Relaxed crystal structures

V2NF (P21/c), relaxed in r2SCAN:
{"group": "P2_1/c", "cell": {"a": 5.678, "b": 6.085, "c": 5.489, "beta": 118.4}, "sites": [["V", "4e", 0.044, 0.1126, 0.2348], ["V", "4e", 0.4201, 0.1039, 0.7504], ["N", "4e", 0.2527, 0.1159, 0.0096], ["F", "4e", 0.3099, 0.6513, 0.9432]]}
